Relaxed structures from a DFT study of Zn at the Σ5 (210)[001] symmetric tilt grain boundary in fcc Cu

They can include metastable forms and reference structures, such as a clean host or a free molecule. Learned potentials proposed many of the starting structures, and made any amorphous part.

A bicrystal and its third vector (Cu179Zn), relaxed in r2SCAN:
180
Lattice="10.727 0 0 3.5757 7.9954 0.0002 0.0001 0.0006 24.6891" pbc="T T T"
Cu 2.682 3.902 0
Cu 6.257 3.902 0
Cu 9.833 3.902 0
Cu 4.47 7.9 0
Cu 8.045 7.9 0
Cu 11.621 7.899 0
Cu 4.469 2.357 1.133
Cu 8.044 2.357 1.133
Cu 11.62 2.357 1.133
Cu 6.256 6.354 1.133
Cu 9.832 6.354 1.133
Cu 13.408 6.354 1.133
Cu 2.681 0.769 1.67
Cu 6.256 0.769 1.67
Cu 9.833 0.769 1.67
Cu 4.469 4.767 1.671
Cu 8.044 4.767 1.67
Cu 11.62 4.767 1.671
Cu 2.682 3.203 2.56
Cu 6.257 3.203 2.56
Cu 9.832 3.203 2.56
Cu 4.469 7.2 2.561
Cu 8.044 7.2 2.561
Cu 11.62 7.2 2.561
Cu 0.893 1.563 3.401
Cu 4.469 1.563 3.401
Cu 8.044 1.563 3.401
Cu 2.681 5.561 3.402
Cu 6.256 5.561 3.402
Cu 9.832 5.561 3.402
Cu 4.468 3.981 4.154
Cu 8.044 3.981 4.154
Cu 11.62 3.981 4.153
Cu 6.256 7.979 4.154
Cu 9.832 7.979 4.154
Cu 13.408 7.979 4.154
Cu 2.681 2.382 4.964
Cu 6.256 2.383 4.965
Cu 9.832 2.383 4.964
Cu 4.469 6.38 4.966
Cu 8.044 6.38 4.965
Cu 11.62 6.38 4.965
Cu 0.892 0.778 5.779
Cu 4.469 0.778 5.779
Cu 8.044 0.778 5.778
Cu 2.68 4.775 5.781
Cu 6.256 4.776 5.781
Cu 9.832 4.775 5.78
Cu 4.468 3.18 6.555
Cu 8.044 3.181 6.555
Cu 11.619 3.179 6.554
Cu 6.256 7.178 6.556
Cu 9.832 7.177 6.554
Cu 13.407 7.177 6.555
Cu 2.68 1.577 7.367
Cu 6.257 1.577 7.368
Cu 9.83 1.577 7.367
Cu 4.467 5.573 7.371
Cu 8.044 5.574 7.37
Cu 11.62 5.572 7.371
Cu 2.679 3.973 8.183
Cu 6.256 3.975 8.182
Cu 9.832 3.975 8.181
Cu 4.465 7.974 8.178
Cu 8.046 7.974 8.178
Cu 11.62 7.972 8.178
Cu 4.47 2.395 8.934
Cu 8.044 2.396 8.935
Cu 11.616 2.395 8.934
Cu 6.255 6.393 8.933
Cu 9.835 6.392 8.934
Cu 13.404 6.39 8.936
Cu 2.679 0.764 9.766
Cu 6.262 0.757 9.771
Cu 9.825 0.757 9.771
Cu 4.466 4.75 9.777
Cu 8.045 4.758 9.773
Cu 11.618 4.752 9.779
Cu 4.459 7.186 10.649
Cu 8.052 7.189 10.648
Cu 2.679 3.188 10.669
Cu 6.264 3.192 10.662
Cu 9.825 3.196 10.664
Cu 11.621 7.187 10.667
Cu 0.875 1.608 11.206
Cu 4.484 1.61 11.206
Cu 8.045 1.602 11.21
Cu 2.68 5.597 11.21
Cu 6.256 5.594 11.206
Cu 9.831 5.603 11.209
Zn 2.679 0.058 12.344
Cu 6.258 0.055 12.344
Cu 9.828 0.052 12.344
Cu 4.471 4.052 12.344
Cu 8.043 4.057 12.344
Cu 11.614 4.053 12.344
Cu 0.875 1.613 13.482
Cu 4.485 1.615 13.482
Cu 8.046 1.606 13.478
Cu 2.68 5.601 13.478
Cu 6.257 5.599 13.482
Cu 9.831 5.607 13.478
Cu 2.679 3.192 14.018
Cu 6.265 3.196 14.026
Cu 9.825 3.2 14.024
Cu 4.459 7.19 14.039
Cu 8.053 7.194 14.04
Cu 11.621 7.191 14.021
Cu 2.679 0.768 14.921
Cu 6.263 0.761 14.917
Cu 9.825 0.76 14.917
Cu 4.467 4.754 14.91
Cu 8.046 4.762 14.915
Cu 11.618 4.756 14.908
Cu 4.47 2.399 15.754
Cu 8.045 2.4 15.753
Cu 11.616 2.399 15.754
Cu 6.255 6.397 15.755
Cu 9.836 6.396 15.754
Cu 13.404 6.394 15.752
Cu 2.679 3.976 16.504
Cu 6.257 3.979 16.506
Cu 9.832 3.978 16.507
Cu 4.465 7.977 16.511
Cu 8.047 7.977 16.51
Cu 11.621 7.975 16.51
Cu 2.68 1.58 17.321
Cu 6.258 1.58 17.32
Cu 9.831 1.58 17.321
Cu 4.467 5.576 17.316
Cu 8.045 5.577 17.318
Cu 11.62 5.574 17.317
Cu 4.469 3.183 18.133
Cu 8.044 3.184 18.133
Cu 11.62 3.182 18.134
Cu 6.256 7.181 18.133
Cu 9.833 7.18 18.134
Cu 13.407 7.18 18.133
Cu 0.893 0.78 18.909
Cu 4.469 0.78 18.909
Cu 8.045 0.78 18.91
Cu 2.681 4.776 18.907
Cu 6.256 4.778 18.907
Cu 9.833 4.777 18.908
Cu 2.681 2.384 19.724
Cu 6.257 2.385 19.723
Cu 9.832 2.384 19.724
Cu 4.469 6.382 19.722
Cu 8.044 6.382 19.723
Cu 11.621 6.381 19.723
Cu 4.469 3.982 20.534
Cu 8.044 3.983 20.535
Cu 11.62 3.982 20.535
Cu 6.257 7.98 20.535
Cu 9.833 7.98 20.535
Cu 13.408 7.98 20.535
Cu 0.894 1.564 21.287
Cu 4.47 1.564 21.287
Cu 8.045 1.564 21.287
Cu 2.682 5.562 21.286
Cu 6.257 5.562 21.286
Cu 9.832 5.562 21.286
Cu 2.682 3.204 22.128
Cu 6.257 3.204 22.128
Cu 9.833 3.204 22.128
Cu 4.47 7.202 22.127
Cu 8.045 7.201 22.128
Cu 11.621 7.201 22.128
Cu 2.681 0.77 23.018
Cu 6.257 0.77 23.018
Cu 9.833 0.77 23.018
Cu 4.469 4.768 23.018
Cu 8.044 4.768 23.018
Cu 11.621 4.768 23.018
Cu 4.469 2.358 23.556
Cu 8.044 2.358 23.556
Cu 11.621 2.358 23.556
Cu 6.257 6.355 23.556
Cu 9.832 6.355 23.556
Cu 13.409 6.355 23.556

A bicrystal and its third vector (Cu59Zn), relaxed in r2SCAN:
60
Lattice="5.3635 -3.9977 -0.0002 1.7878 3.9977 0.0002 -0.0002 0.0011 24.7604" pbc="T T T"
Cu 0.888 -0.085 0
Cu 4.463 -0.087 0
Cu 2.677 -1.635 1.134
Cu 6.254 -1.635 1.134
Cu 4.465 -3.223 1.675
Cu 2.678 0.774 1.676
Cu 4.466 -0.788 2.562
Cu 2.678 3.211 2.564
Cu 0.892 1.572 3.405
Cu 4.467 1.571 3.405
Cu 2.68 -0.009 4.16
Cu 6.255 -0.008 4.161
Cu 4.468 -1.605 4.97
Cu 2.681 2.392 4.972
Cu 0.894 0.789 5.786
Cu 4.469 0.79 5.787
Cu 2.682 -0.805 6.564
Cu 6.258 -0.806 6.564
Cu 4.471 -2.407 7.377
Cu 2.683 1.591 7.379
Cu 0.897 -0.008 8.187
Cu 4.472 -0.007 8.187
Cu 2.685 -1.586 8.95
Cu 6.261 -1.588 8.95
Cu 4.476 -3.221 9.783
Cu 2.683 0.78 9.788
Cu 4.484 -0.78 10.661
Cu 2.675 3.208 10.67
Cu 0.882 1.626 11.237
Cu 4.491 1.628 11.233
Zn 2.688 0.079 12.381
Cu 6.263 0.07 12.381
Cu 0.881 1.628 13.524
Cu 4.49 1.628 13.528
Cu 4.484 -0.779 14.1
Cu 2.675 3.21 14.091
Cu 4.475 -3.22 14.978
Cu 2.683 0.782 14.973
Cu 2.684 -1.584 15.811
Cu 6.26 -1.586 15.811
Cu 0.896 -0.006 16.574
Cu 4.471 -0.005 16.574
Cu 4.471 -2.405 17.383
Cu 2.683 1.592 17.382
Cu 2.682 -0.803 18.196
Cu 6.258 -0.803 18.196
Cu 0.894 0.792 18.975
Cu 4.469 0.792 18.974
Cu 4.468 -1.603 19.79
Cu 2.68 2.395 19.789
Cu 2.68 -0.006 20.6
Cu 6.255 -0.005 20.6
Cu 0.892 1.574 21.355
Cu 4.466 1.574 21.356
Cu 4.466 -0.785 22.198
Cu 2.678 3.214 22.197
Cu 4.464 -3.22 23.086
Cu 2.677 0.777 23.085
Cu 2.676 -1.631 23.626
Cu 6.254 -1.632 23.626

A bicrystal and its third vector (Cu29Zn), relaxed in r2SCAN:
30
Lattice="3.5757 0 -0.0001 -1.7878 3.9977 0.0004 -0.0004 0.0021 24.8389" pbc="T T T"
Cu -0.897 3.903 0.001
Cu 0.891 2.352 1.136
Cu 2.679 0.765 1.682
Cu -0.897 3.201 2.568
Cu 0.891 1.565 3.409
Cu 0.891 3.983 4.167
Cu -0.896 2.388 4.978
Cu 0.891 0.784 5.793
Cu 0.891 3.186 6.574
Cu 2.679 1.584 7.386
Cu -0.896 3.985 8.194
Cu 0.891 2.403 8.965
Cu 2.679 0.777 9.794
Cu -0.897 3.212 10.664
Cu 0.891 1.628 11.263
Zn 2.679 0.07 12.42
Cu 0.891 1.629 13.577
Cu -0.897 3.214 14.177
Cu 2.679 0.779 15.046
Cu 0.891 2.405 15.876
Cu -0.897 3.987 16.647
Cu 2.679 1.587 17.454
Cu 0.891 3.188 18.266
Cu 0.891 0.787 19.048
Cu -0.897 2.39 19.862
Cu 0.891 3.985 20.673
Cu 0.891 1.568 21.431
Cu -0.897 3.204 22.273
Cu 2.679 0.767 23.158
Cu 0.891 2.355 23.705
